Relaxed structures from a DFT study of interstitial H in amorphous In-Ga-Zn oxide (In:Ga:Zn = 1:4:1)

They can include metastable forms and reference structures, such as a clean host or a free molecule. Learned potentials proposed many of the starting structures, and made any amorphous part.

A periodic cell (Ga48HIn12O102Zn12, charge +1), relaxed in r2SCAN:
175
Lattice="12.8856 0 0 0 12.8856 0 0 0 12.8856" pbc="T T T"
In 1.704 3.494 0.13
In 11.87 8.292 0.068
O 4.564 12.102 0.118
O 9.729 4.404 0.169
O 12.222 3.096 0.279
Ga 1.94 7.854 0.268
O 7.354 3.417 0.371
O 3.893 4.108 0.402
Ga 6.282 0.155 0.468
Ga 9.004 2.585 0.648
O 5.79 8.442 0.625
In 3.362 0.804 0.842
O 8.329 0.797 0.826
Ga 1.74 10.773 0.845
O 5.272 1.656 0.908
O 3.615 6.724 0.986
O 2.855 9.294 0.995
Ga 11.392 11.702 1.015
O 12.298 0.421 1.241
O 12.749 10.418 1.221
O 8.186 9.012 1.329
Ga 10.325 6.053 1.353
O 0.597 7.563 1.477
Ga 7.357 7.304 1.609
Zn 6.425 10.05 1.6
Ga 4.376 8.193 1.846
O 6.822 11.847 1.788
O 2.046 12.306 1.778
O 1.548 4.685 1.852
O 10.86 8.006 1.919
O 9.852 11.296 1.888
O 2.082 2.043 1.982
Ga 11.662 3.279 2.111
Zn 3.566 5.113 2.092
O 10.069 2.393 2.17
Ga 8.505 12.488 2.225
O 11.564 5.087 2.35
O 8.738 6.125 2.358
Ga 0.774 0.698 2.497
O 5.904 6.859 2.703
Zn 9.683 9.467 2.731
Zn 0.378 6.027 2.802
O 5.007 9.559 2.867
In 12.652 9.09 2.954
O 12.862 2.432 3.3
Ga 1.626 3.467 3.296
O 3.48 4.015 3.748
H 3.177 1.17 3.846
O 6.195 3.833 3.79
O 8.456 0.251 3.932
O 2.99 6.962 3.911
O 4.126 1.234 3.999
Zn 9.78 1.735 3.986
O 8.667 8.403 4.005
O 1.488 9.863 4.039
O 11.211 10.123 4.005
Ga 9.194 6.693 4.053
O 0.201 7.468 4.223
O 0.895 0.18 4.311
O 1.108 4.835 4.499
Ga 6.049 6.706 4.497
Ga 4.911 2.831 4.575
Ga 2.013 8.23 4.829
In 4.874 10.071 4.795
O 9.276 3.424 4.862
Ga 7.571 3.964 4.885
Ga 1.732 11.512 4.922
O 3.559 11.688 4.893
O 11.093 0.833 5.029
Ga 2.987 5.416 4.978
O 10.604 6.118 5.029
O 7.726 5.926 5.098
Ga 12.778 1.579 5.377
O 6.19 8.367 5.425
Ga 7.863 12.197 5.397
Ga 4.771 0.108 5.496
O 6.128 11.624 5.475
O 6.062 1.476 5.594
O 4.814 5.916 5.684
Ga 12.073 7.208 5.723
Zn 8.047 8.976 5.74
Ga 10.767 10.392 5.734
O 8.89 10.693 5.721
O 1.508 2.532 5.933
O 11.907 3.327 5.854
Ga 10.467 4.426 5.923
O 3.566 8.889 5.919
O 4.228 3.353 6.307
Ga 0.595 4.261 6.314
O 11.245 8.686 6.491
O 1.196 8.001 6.587
O 7.06 3.875 6.694
O 1.334 11.235 6.711
O 2.308 5.172 6.75
O 8.385 0.327 6.949
O 12.444 5.831 6.87
In 10.525 0.506 6.973
O 3.752 0.676 7.049
Ga 2.907 2.326 7.098
Ga 5.375 4.634 7.063
Ga 8.135 5.987 7.073
In 5.106 7.805 7.146
Zn 6.99 1.984 7.18
O 8.663 7.763 7.167
O 11.206 11.455 7.15
O 12.623 0.971 7.37
O 9.56 4.918 7.483
In 2.329 9.624 7.509
Ga 1.867 6.665 7.69
O 6.401 6.205 7.76
O 4.041 10.871 7.945
Ga 10.296 8.201 7.976
Zn 0.075 11.918 8.062
O 0.132 3.854 8.313
O 3.448 7.44 8.314
O 6.328 9.117 8.436
Ga 3.316 12.476 8.446
O 10.4 2.009 8.505
Ga 12.241 2.267 8.665
Ga 12.096 5.452 8.734
Ga 8.072 12.756 8.744
O 5.163 4.277 8.868
O 2.737 2.389 9.018
O 9.517 9.518 9.016
O 6.39 12.147 8.996
O 7.391 1.649 9.15
O 11.009 6.944 9.079
Ga 5.455 10.589 9.07
O 0.872 6.336 9.205
O 1.68 12.63 9.228
Ga 7.88 8.738 9.393
O 2.105 9.438 9.538
O 8.039 6.989 9.835
O 12.458 10.893 9.787
In 9.211 2.886 9.904
Ga 4.026 3.36 9.943
In 6.343 5.726 9.92
O 9.344 12.373 9.931
Zn 9.619 5.945 10.007
O 4.161 12.848 10.145
O 10.998 4.482 10.235
Zn 3.424 8.178 10.162
Ga 5.911 0.804 10.283
Ga 1.75 1.25 10.282
O 12.804 1.662 10.365
In 10.531 10.736 10.434
O 8.153 4.528 10.535
Ga 1.647 5.694 10.684
O 4.67 10.057 10.696
Ga 0.967 10.192 10.712
O 3.201 4.714 10.839
O 4.999 7.148 10.82
O 5.177 2.398 11.02
O 7.546 9.4 11.141
Ga 3.826 11.515 11.459
O 6.923 0.089 11.625
O 2.546 7.025 11.611
Zn 5.792 8.727 11.651
Zn 8.894 0.132 11.799
O 9.769 1.976 11.767
O 0.563 4.781 11.774
O 2.02 11.276 11.898
O 2.226 1.674 12.023
Ga 11.559 4.621 12.05
O 5.92 5.036 11.971
O 0.669 8.865 11.958
O 10.291 9.275 11.969
In 11.783 1.258 12.163
Ga 4.196 5.875 12.153
O 10.851 12.191 12.16
Ga 7.945 4.958 12.388
Ga 8.636 8.643 12.422
O 11.139 6.384 12.553
Ga 5.523 3.22 12.766
O 8.07 6.805 12.778

A periodic cell (Ga48HIn12O102Zn12, charge +1), relaxed in HSE06:
175
Lattice="12.8856 0 0 0 12.8856 0 0 0 12.8856" pbc="T T T"
In 1.705 3.495 0.132
In 11.871 8.284 0.075
O 4.553 12.116 0.109
O 9.728 4.406 0.165
O 12.216 3.094 0.272
Ga 1.938 7.859 0.271
O 7.355 3.421 0.359
O 3.897 4.116 0.385
Ga 6.271 0.158 0.473
O 5.798 8.46 0.62
Ga 9.001 2.59 0.655
In 3.353 0.811 0.819
O 8.328 0.806 0.836
Ga 1.737 10.778 0.838
O 5.258 1.658 0.889
O 3.628 6.732 0.983
O 2.851 9.299 0.994
Ga 11.397 11.708 1.024
O 12.304 0.425 1.239
O 12.756 10.428 1.236
O 8.193 9.003 1.326
Ga 10.341 6.039 1.358
O 0.605 7.572 1.486
Ga 7.372 7.299 1.611
Zn 6.441 10.046 1.621
O 1.556 4.68 1.843
Ga 4.381 8.214 1.817
O 6.828 11.85 1.776
O 2.046 12.317 1.756
O 10.877 8.011 1.918
O 9.857 11.311 1.898
O 2.089 2.041 1.977
Ga 11.668 3.274 2.104
Zn 3.573 5.108 2.081
O 10.07 2.403 2.171
Ga 8.502 12.494 2.227
O 11.573 5.077 2.353
O 8.758 6.133 2.357
Ga 0.78 0.701 2.496
O 5.926 6.864 2.703
Zn 9.698 9.464 2.729
Zn 0.384 6.028 2.807
O 5.013 9.546 2.876
In 12.661 9.093 2.958
O 12.873 2.434 3.289
Ga 1.631 3.469 3.287
O 3.479 4.016 3.747
H 3.198 1.169 3.82
O 6.2 3.811 3.793
O 8.454 0.246 3.936
O 2.977 6.966 3.938
O 4.135 1.235 4.01
Zn 9.766 1.744 3.987
O 8.674 8.4 4.005
O 11.222 10.115 4.008
Ga 9.191 6.694 4.054
O 1.484 9.865 4.053
O 0.195 7.478 4.232
O 0.886 0.18 4.31
O 1.112 4.826 4.492
Ga 6.044 6.721 4.495
Ga 4.913 2.829 4.584
Ga 2.008 8.236 4.845
In 4.861 10.079 4.79
O 9.262 3.431 4.87
Ga 7.561 3.974 4.894
Ga 1.727 11.517 4.93
O 3.554 11.693 4.895
O 11.086 0.859 5.043
Ga 2.983 5.413 4.976
O 10.596 6.119 5.033
O 7.719 5.933 5.096
Ga 12.772 1.588 5.383
O 6.18 8.373 5.426
Ga 7.858 12.197 5.402
Ga 4.766 0.108 5.503
O 6.122 11.622 5.464
O 6.054 1.469 5.613
O 4.818 5.915 5.675
Ga 12.06 7.206 5.719
Zn 8.043 8.979 5.731
Ga 10.762 10.389 5.729
O 8.889 10.696 5.711
O 11.901 3.343 5.849
Ga 10.454 4.429 5.922
O 3.575 8.907 5.93
O 1.494 2.533 5.953
O 4.221 3.356 6.309
Ga 0.59 4.267 6.308
O 11.239 8.683 6.49
O 1.213 8.015 6.599
O 7.046 3.873 6.692
O 2.3 5.18 6.74
O 1.335 11.232 6.716
O 12.458 5.844 6.869
O 8.39 0.31 6.963
In 10.524 0.508 6.973
O 3.741 0.677 7.053
Ga 2.903 2.328 7.098
Ga 5.371 4.639 7.057
Ga 8.121 6.009 7.064
In 5.107 7.812 7.143
O 11.204 11.464 7.132
Zn 6.999 1.983 7.186
O 8.661 7.776 7.17
O 12.601 0.978 7.381
O 9.538 4.937 7.471
In 2.335 9.634 7.511
Ga 1.873 6.669 7.687
O 6.391 6.211 7.75
Ga 10.298 8.201 7.976
O 4.032 10.88 7.968
Zn 0.071 11.921 8.062
O 0.113 3.852 8.304
O 3.459 7.435 8.305
O 6.325 9.117 8.442
O 10.383 2.001 8.518
Ga 3.317 12.488 8.458
Ga 12.22 2.272 8.673
Ga 12.114 5.457 8.731
Ga 8.075 12.747 8.757
O 5.165 4.286 8.862
O 2.742 2.397 9.02
O 9.525 9.498 9.036
O 6.397 12.139 9.011
O 11.009 6.931 9.06
Ga 5.454 10.588 9.074
O 7.398 1.635 9.162
O 0.889 6.321 9.205
O 1.684 12.65 9.234
Ga 7.882 8.72 9.386
O 2.091 9.422 9.53
O 8.027 6.965 9.807
O 12.453 10.887 9.798
In 9.202 2.858 9.928
Ga 4.033 3.368 9.938
In 6.334 5.723 9.915
Zn 9.603 5.898 9.923
O 9.333 12.342 9.949
O 4.172 12.842 10.149
O 11.005 4.475 10.234
Zn 3.418 8.164 10.154
Ga 5.915 0.797 10.293
Ga 1.738 1.271 10.278
O 12.792 1.665 10.371
In 10.534 10.725 10.445
O 8.157 4.51 10.525
Ga 1.652 5.688 10.692
O 4.669 10.057 10.696
Ga 0.965 10.178 10.71
O 3.213 4.726 10.827
O 4.996 7.139 10.823
O 5.181 2.4 11.008
O 7.555 9.367 11.136
Ga 3.826 11.511 11.456
O 6.921 0.093 11.638
O 2.538 7.022 11.619
Zn 5.793 8.721 11.643
Zn 8.895 0.124 11.815
O 9.77 1.968 11.776
O 0.573 4.759 11.766
O 2.024 11.258 11.89
O 2.224 1.69 12.017
Ga 11.562 4.619 12.042
O 5.925 5.032 11.955
O 0.661 8.868 11.972
O 10.296 9.266 11.975
Ga 4.2 5.872 12.149
In 11.779 1.256 12.168
O 10.86 12.192 12.169
Ga 7.953 4.956 12.374
Ga 8.641 8.632 12.424
O 11.17 6.372 12.579
Ga 5.526 3.222 12.753
O 8.071 6.799 12.779

A periodic cell (Ga48HIn12O102Zn12, charge -1), relaxed in r2SCAN:
175
Lattice="12.8856 0 0 0 12.8856 0 0 0 12.8856" pbc="T T T"
In 11.905 8.268 0.023
In 1.806 3.399 0.066
O 9.75 4.392 0.116
O 12.213 3.066 0.237
Ga 1.957 7.884 0.2
O 7.384 3.419 0.336
O 4.539 12.184 0.308
Ga 6.297 0.165 0.424
O 3.953 4.144 0.445
Ga 9.038 2.574 0.594
O 5.826 8.38 0.639
O 8.388 0.77 0.773
O 3.599 6.791 0.934
O 2.871 9.327 0.949
Ga 1.774 10.834 0.86
Ga 11.425 11.683 0.992
O 5.413 1.687 1.053
O 12.344 0.394 1.23
O 12.798 10.416 1.188
Ga 10.327 6.06 1.323
O 0.64 7.564 1.439
O 8.203 8.952 1.368
Ga 7.335 7.229 1.592
Zn 6.496 10.014 1.617
O 6.853 11.834 1.744
In 3.76 0.66 1.848
O 1.522 4.64 1.776
Ga 4.342 8.264 1.796
O 9.873 11.268 1.848
O 10.894 8 1.861
O 2.134 2.021 2
Ga 11.67 3.283 2.045
Zn 3.455 5.226 2.033
O 2.091 12.241 1.968
O 10.061 2.427 2.156
Ga 8.532 12.47 2.188
O 11.571 5.087 2.31
O 8.752 6.095 2.349
Ga 0.79 0.697 2.498
O 5.931 6.643 2.671
Zn 9.732 9.436 2.728
Zn 0.379 6.028 2.752
O 5.042 9.555 2.837
In 12.682 9.078 2.912
O 12.842 2.421 3.243
Ga 1.592 3.441 3.237
O 3.458 4.105 3.671
O 2.883 6.965 3.837
O 8.464 0.258 3.887
O 4.344 1.255 3.854
Zn 9.866 1.669 3.922
O 11.286 10.168 3.946
O 1.501 9.86 3.979
O 6.233 3.871 4.056
Ga 9.146 6.592 4.082
O 8.904 8.357 4.08
O 0.151 7.448 4.201
O 0.88 0.17 4.309
Ga 6.133 5.783 4.252
Ga 4.694 2.926 4.44
O 1.088 4.81 4.443
O 3.625 11.717 4.703
Ga 2.001 8.264 4.825
In 4.953 10.092 4.786
Ga 1.801 11.521 4.843
Ga 2.921 5.478 4.939
O 11.132 0.768 4.993
O 9.152 3.14 5.032
O 10.57 5.937 5.023
O 7.753 5.898 5.14
Ga 4.822 0.177 5.338
Ga 7.38 3.043 5.287
Ga 12.799 1.53 5.369
O 6.16 11.75 5.358
Ga 7.922 12.209 5.403
O 6.257 8.651 5.529
O 4.803 5.857 5.598
Ga 11.968 7.11 5.642
O 8.95 10.686 5.616
O 6.333 1.531 5.722
Zn 8.103 8.949 5.727
Ga 10.807 10.355 5.674
O 11.873 3.303 5.828
O 3.561 8.912 5.831
O 1.501 2.549 5.879
Ga 10.334 4.27 5.953
O 4.234 3.288 6.252
Ga 0.564 4.256 6.267
O 11.213 8.621 6.424
O 1.226 8.044 6.581
O 1.422 11.221 6.635
O 2.313 5.179 6.698
In 10.559 0.438 6.939
O 3.726 0.624 6.887
O 6.971 3.835 6.924
O 12.517 5.859 6.853
O 8.488 0.191 6.975
Ga 2.89 2.28 7.045
Ga 8.079 5.944 7.01
In 5.177 7.846 7.03
Ga 5.285 4.672 7.069
O 11.291 11.391 7.104
O 8.655 7.718 7.201
O 12.665 0.944 7.303
O 9.514 4.894 7.517
In 2.416 9.632 7.485
Ga 1.881 6.682 7.644
Zn 6.448 2.037 7.655
O 6.362 6.221 7.736
Ga 10.294 8.176 7.947
O 4.114 10.878 7.958
Zn 0.152 11.882 7.991
O 3.498 7.454 8.222
O 0.155 3.844 8.253
O 10.426 2.021 8.39
Ga 3.407 12.505 8.413
Ga 12.243 2.258 8.571
O 6.292 9.09 8.58
H 5.223 1.666 8.675
Ga 12.144 5.448 8.705
Ga 8.13 12.739 8.749
O 2.712 2.391 8.941
O 4.996 4.408 8.875
O 11.033 6.918 9.04
O 9.55 9.484 9.027
O 6.44 12.143 8.997
O 1.728 12.629 9.124
O 0.925 6.307 9.181
Ga 5.472 10.611 9.175
O 7.627 1.614 9.291
Ga 7.895 8.73 9.422
O 2.179 9.439 9.526
Zn 9.586 5.859 9.809
O 12.522 10.867 9.753
In 9.288 2.861 9.871
Ga 4.014 3.302 9.939
In 6.328 5.753 9.889
O 8.042 6.98 9.869
O 9.38 12.302 9.957
Zn 3.452 8.132 10.099
Ga 5.898 0.882 10.19
Ga 1.699 1.246 10.191
O 12.732 1.577 10.239
O 11.028 4.456 10.185
O 4.159 12.853 10.162
In 10.599 10.706 10.432
O 8.162 4.5 10.474
Ga 1.659 5.645 10.678
Ga 1.043 10.211 10.696
O 5.002 7.179 10.829
O 4.699 10.19 10.835
O 3.187 4.638 10.901
O 5.18 2.438 11.083
O 7.574 9.387 11.186
O 6.874 0.118 11.584
O 2.554 7 11.565
Ga 3.835 11.681 11.591
Zn 8.877 0.145 11.737
O 9.824 1.95 11.743
Zn 5.782 8.778 11.667
O 0.572 4.74 11.759
O 2.101 1.676 11.89
O 5.951 5.06 11.945
O 0.694 8.851 11.901
O 2.02 11.311 11.922
Ga 11.574 4.602 12.013
O 10.313 9.263 11.976
In 11.858 1.225 12.118
Ga 4.22 5.867 12.132
O 10.937 12.163 12.135
Ga 7.97 4.947 12.315
Ga 8.665 8.612 12.445
O 11.179 6.363 12.537
Ga 5.534 3.207 12.797
O 8.126 6.778 12.782

A periodic cell (Ga48HIn12O102Zn12, charge -1), relaxed in HSE06:
175
Lattice="12.8856 0 0 0 12.8856 0 0 0 12.8856" pbc="T T T"
In 11.904 8.26 0.026
In 1.814 3.409 0.061
O 9.751 4.393 0.11
O 12.201 3.062 0.222
Ga 1.95 7.894 0.197
O 7.384 3.43 0.331
O 4.53 12.202 0.312
Ga 6.29 0.169 0.432
O 3.961 4.166 0.43
Ga 9.031 2.582 0.601
O 5.834 8.404 0.633
O 8.384 0.781 0.785
O 3.607 6.817 0.926
O 2.86 9.346 0.937
Ga 1.764 10.856 0.855
O 5.406 1.694 1.045
Ga 11.428 11.691 0.999
O 12.355 0.397 1.223
O 12.803 10.431 1.205
Ga 10.344 6.048 1.325
O 0.647 7.577 1.444
O 8.21 8.936 1.368
Ga 7.349 7.216 1.592
Zn 6.521 10.007 1.644
Ga 4.333 8.321 1.742
O 6.865 11.834 1.734
In 3.759 0.675 1.845
O 1.534 4.644 1.763
O 10.911 8.002 1.857
O 9.88 11.283 1.86
O 2.14 2.026 1.998
Ga 11.673 3.278 2.029
Zn 3.461 5.247 2.023
O 2.096 12.258 1.96
O 10.063 2.433 2.155
Ga 8.533 12.478 2.192
O 11.585 5.078 2.306
O 8.778 6.099 2.345
Ga 0.791 0.705 2.5
O 5.964 6.606 2.659
Zn 9.746 9.43 2.728
Zn 0.385 6.034 2.756
O 5.053 9.538 2.848
In 12.691 9.081 2.915
O 12.85 2.425 3.221
Ga 1.59 3.449 3.218
O 3.458 4.107 3.66
O 8.47 0.253 3.893
O 4.357 1.253 3.852
Zn 9.859 1.68 3.929
O 2.862 6.96 3.862
O 1.496 9.861 3.994
O 11.293 10.15 3.95
O 6.233 3.85 4.061
Ga 9.144 6.592 4.08
O 8.894 8.352 4.072
Ga 6.137 5.757 4.24
O 0.142 7.455 4.206
O 0.875 0.173 4.312
Ga 4.681 2.928 4.431
O 1.093 4.793 4.44
O 3.62 11.719 4.716
Ga 1.999 8.269 4.839
In 4.94 10.096 4.784
Ga 2.919 5.468 4.939
Ga 1.798 11.524 4.853
O 11.13 0.789 5.009
O 9.139 3.144 5.042
O 10.563 5.941 5.027
O 7.75 5.9 5.132
Ga 4.825 0.178 5.34
Ga 7.37 3.03 5.298
O 6.157 11.749 5.339
Ga 12.798 1.528 5.389
Ga 7.918 12.208 5.408
O 4.807 5.839 5.581
Ga 11.962 7.108 5.641
O 6.242 8.683 5.556
O 8.951 10.687 5.604
O 6.349 1.511 5.738
Zn 8.095 8.953 5.714
Ga 10.802 10.35 5.672
O 11.866 3.313 5.827
O 3.56 8.924 5.839
O 1.49 2.542 5.906
Ga 10.325 4.275 5.95
O 4.231 3.28 6.243
Ga 0.56 4.253 6.265
O 11.208 8.616 6.425
O 1.237 8.051 6.591
O 1.422 11.216 6.642
O 2.308 5.181 6.691
O 12.527 5.862 6.848
In 10.558 0.435 6.942
O 3.733 0.626 6.895
O 6.957 3.828 6.922
O 8.502 0.155 6.993
Ga 2.894 2.277 7.049
Ga 8.065 5.964 6.997
In 5.178 7.856 7.037
Ga 5.284 4.67 7.058
O 11.292 11.397 7.087
O 8.652 7.727 7.197
O 12.645 0.947 7.318
O 9.492 4.908 7.504
In 2.418 9.638 7.487
Ga 1.883 6.682 7.638
Zn 6.447 2.036 7.667
O 6.351 6.223 7.721
Ga 10.292 8.172 7.946
O 4.103 10.881 7.984
Zn 0.149 11.882 7.993
O 0.135 3.839 8.248
O 3.501 7.454 8.212
O 10.415 2.002 8.415
Ga 3.413 12.515 8.426
Ga 12.228 2.259 8.588
O 6.291 9.091 8.594
H 5.207 1.669 8.687
Ga 12.157 5.449 8.701
Ga 8.128 12.727 8.764
O 2.72 2.402 8.941
O 5.002 4.41 8.866
O 11.03 6.901 9.019
O 9.557 9.461 9.044
O 6.438 12.141 9.01
O 1.733 12.651 9.126
O 0.938 6.292 9.178
Ga 5.471 10.612 9.183
O 7.627 1.6 9.3
Ga 7.898 8.71 9.419
O 2.164 9.432 9.52
Zn 9.57 5.813 9.729
O 8.031 6.952 9.838
O 12.514 10.868 9.769
In 9.279 2.837 9.892
Ga 4.023 3.308 9.937
In 6.318 5.75 9.881
O 9.36 12.268 9.979
Zn 3.438 8.117 10.089
Ga 5.898 0.879 10.202
Ga 1.699 1.266 10.19
O 11.033 4.447 10.182
O 4.165 12.853 10.171
O 12.731 1.582 10.255
In 10.598 10.695 10.442
O 8.167 4.481 10.466
Ga 1.663 5.641 10.681
Ga 1.041 10.208 10.696
O 4.994 7.173 10.827
O 4.703 10.198 10.843
O 3.202 4.657 10.884
O 5.187 2.446 11.079
O 7.586 9.355 11.183
O 6.869 0.122 11.598
O 2.541 7.002 11.569
Ga 3.838 11.684 11.596
Zn 5.787 8.772 11.654
Zn 8.87 0.137 11.752
O 9.817 1.943 11.752
O 0.58 4.727 11.754
O 2.129 1.717 11.871
O 5.957 5.063 11.925
O 0.682 8.862 11.913
O 2.023 11.309 11.917
Ga 11.576 4.599 12.001
O 10.317 9.255 11.981
In 11.841 1.223 12.12
Ga 4.225 5.868 12.126
O 10.94 12.165 12.144
Ga 7.978 4.947 12.299
Ga 8.671 8.6 12.45
O 11.202 6.353 12.553
Ga 5.537 3.215 12.789
O 8.125 6.771 12.78

A periodic cell (Ga48In12O102Zn12), relaxed in r2SCAN:
174
Lattice="12.8856 0 0 0 12.8856 0 0 0 12.8856" pbc="T T T"
In 11.915 8.29 0.038
In 1.775 3.4 0.098
O 9.748 4.411 0.136
O 12.22 3.087 0.246
Ga 1.974 7.914 0.236
O 4.569 12.228 0.312
O 7.38 3.442 0.353
O 3.923 4.161 0.407
Ga 6.338 0.2 0.501
Ga 9.03 2.602 0.627
O 5.831 8.427 0.654
O 8.374 0.8 0.831
Ga 1.791 10.846 0.887
O 3.618 6.806 0.956
O 2.889 9.347 0.985
Ga 11.436 11.697 1.003
O 5.417 1.725 1.067
O 12.361 0.408 1.219
O 12.806 10.44 1.211
Ga 10.327 6.084 1.339
O 8.212 9.001 1.364
O 0.643 7.589 1.459
Ga 7.349 7.287 1.596
Zn 6.482 10.052 1.639
In 3.756 0.689 1.842
O 1.501 4.658 1.796
O 6.856 11.864 1.826
O 10.897 8.026 1.877
Ga 4.384 8.248 1.858
O 9.887 11.291 1.864
O 2.124 2.042 1.995
Zn 3.432 5.227 2.024
O 2.098 12.263 1.991
Ga 11.676 3.31 2.059
O 10.083 2.425 2.16
Ga 8.552 12.484 2.23
O 11.566 5.109 2.331
O 8.748 6.145 2.362
Ga 0.787 0.715 2.516
O 5.917 6.766 2.683
Zn 9.734 9.461 2.736
Zn 0.374 6.054 2.766
In 12.679 9.105 2.935
O 5.027 9.604 2.866
O 12.84 2.433 3.253
Ga 1.587 3.457 3.256
O 3.453 4.116 3.666
O 8.512 0.273 3.923
O 4.336 1.28 3.857
Zn 9.914 1.687 3.938
O 2.899 6.974 3.858
O 6.207 3.987 3.953
O 1.501 9.885 4.008
O 11.279 10.189 3.982
Ga 9.155 6.648 4.094
O 8.887 8.412 4.099
O 0.168 7.469 4.213
O 0.869 0.19 4.331
Ga 6.108 5.898 4.26
Ga 4.73 2.957 4.409
O 1.095 4.811 4.478
Ga 2.009 8.277 4.833
In 4.948 10.127 4.82
O 3.619 11.759 4.787
Ga 1.791 11.542 4.867
O 9.207 3.224 4.956
Ga 2.928 5.479 4.958
O 10.587 5.995 5.026
O 11.127 0.774 5.053
Ga 7.425 3.218 5.109
O 7.749 5.934 5.127
Ga 4.836 0.223 5.34
Ga 12.799 1.532 5.423
O 6.167 11.801 5.394
Ga 7.933 12.229 5.409
O 6.245 8.664 5.542
O 6.392 1.659 5.58
O 4.806 5.884 5.622
Ga 12.001 7.143 5.67
Ga 10.805 10.368 5.712
O 8.944 10.72 5.717
Zn 8.089 8.97 5.761
O 1.517 2.531 5.935
O 11.89 3.307 5.854
Ga 10.378 4.325 5.939
O 3.553 8.933 5.852
O 4.259 3.328 6.216
Ga 0.581 4.256 6.301
O 11.214 8.637 6.453
O 1.218 8.047 6.591
O 2.321 5.179 6.727
O 1.424 11.266 6.67
O 7.063 3.902 6.818
O 12.512 5.858 6.865
O 8.417 0.288 7.01
In 10.539 0.436 6.991
O 3.94 0.728 7.002
Ga 8.076 5.927 7.009
In 5.159 7.834 7.032
Ga 2.947 2.321 7.055
Ga 5.335 4.643 7.067
O 8.637 7.713 7.218
O 11.276 11.401 7.156
O 12.628 0.963 7.361
Zn 6.934 1.999 7.415
O 9.543 4.911 7.51
In 2.395 9.646 7.498
Ga 1.879 6.689 7.661
O 6.348 6.205 7.756
Ga 10.279 8.172 7.959
O 4.103 10.887 7.964
Zn 0.152 11.909 8.031
O 3.492 7.457 8.244
O 0.143 3.852 8.289
Ga 3.429 12.521 8.416
O 10.375 2.016 8.451
Ga 12.206 2.283 8.619
O 6.285 9.084 8.577
Ga 12.14 5.465 8.72
Ga 8.091 12.692 8.78
O 2.773 2.404 8.943
O 5.159 4.212 8.86
O 9.533 9.492 9.03
O 6.402 12.136 9.036
O 11.028 6.93 9.062
O 1.757 12.669 9.13
O 7.421 1.609 9.241
O 0.916 6.33 9.197
Ga 5.447 10.582 9.18
Ga 7.884 8.713 9.424
O 2.176 9.461 9.54
Zn 9.584 5.866 9.826
O 12.531 10.922 9.793
In 9.264 2.872 9.927
In 6.316 5.734 9.895
O 8.031 6.966 9.881
Ga 4.024 3.319 9.982
O 9.384 12.344 9.95
Zn 3.444 8.143 10.115
O 4.198 0.019 10.164
Ga 1.713 1.288 10.189
O 11.018 4.458 10.21
Ga 5.939 0.805 10.34
O 12.741 1.596 10.276
In 10.595 10.711 10.417
O 8.151 4.495 10.496
Ga 1.671 5.676 10.688
Ga 1.054 10.238 10.723
O 3.26 4.747 10.81
O 5.013 7.197 10.833
O 4.69 10.215 10.851
O 5.222 2.415 11.069
O 7.573 9.399 11.178
O 2.554 7.029 11.594
Ga 3.844 11.711 11.609
O 6.947 0.058 11.663
Zn 5.782 8.797 11.681
Zn 8.94 0.103 11.818
O 2.218 1.766 11.841
O 9.797 1.952 11.769
O 0.595 4.739 11.751
O 0.707 8.888 11.931
O 2.035 11.348 11.944
Ga 11.59 4.627 12.024
O 5.949 5.068 11.958
O 10.324 9.284 11.976
In 11.839 1.246 12.137
Ga 4.224 5.905 12.139
O 10.895 12.185 12.152
Ga 7.971 4.974 12.339
Ga 8.671 8.645 12.444
O 11.195 6.378 12.558
Ga 5.53 3.234 12.802
O 8.128 6.807 12.789
